Relaxed structures: Mg2C3

In Mg2C3, every Mg atom was replaced by Al or Cd. Each began in the structure of Mg2C3, and the atoms and the lattice relaxed within its symmetry.

Al2C3 (C2/m), unstable to distortion according to a learned potential, relaxed in r2SCAN (VASP):
{"group": "C2/m", "cell": {"a": 4.199, "b": 4.198, "c": 5.552, "beta": 112.2}, "sites": [["Al", "4i", 0.156, 0.5, 0.3121], ["C", "2a", 0, 0, 0], ["C", "4i", 0.1359, 0, 0.2723]]}

Al2C3 (started in C2/m), unstable to distortion according to a learned potential, relaxed in PBEsol (Quantum ESPRESSO) (doubtful: it relaxed to a cell whose proportions differ from the given one's by over 8%):
{"group": "I4/mmm", "cell": {"a": 2.977, "c": 10.327}, "sites": [["Al", "4e", 0, 0, 0.343], ["C", "2a", 0, 0, 0], ["C", "4e", 0, 0, 0.1353]]}

Al2C3 (C2/m), held on the lattice of Mg2C3, relaxed in r2SCAN (VASP):
{"group": "C2/m", "cell": {"a": 4.763, "b": 4.669, "c": 5.006, "beta": 104.21}, "sites": [["Al", "4i", 0.1989, 0.5, 0.3039], ["C", "2a", 0, 0, 0], ["C", "4i", 0.241, 0, 0.2271]]}

Al2C3 (C2/m), held on the lattice of Mg2C3, relaxed in PBEsol (Quantum ESPRESSO):
{"group": "C2/m", "cell": {"a": 4.795, "b": 4.653, "c": 4.977, "beta": 104.01}, "sites": [["Al", "4i", 0.1935, 0.5, 0.3022], ["C", "2a", 0, 0, 0], ["C", "4i", 0.2398, 0, 0.2268]]}
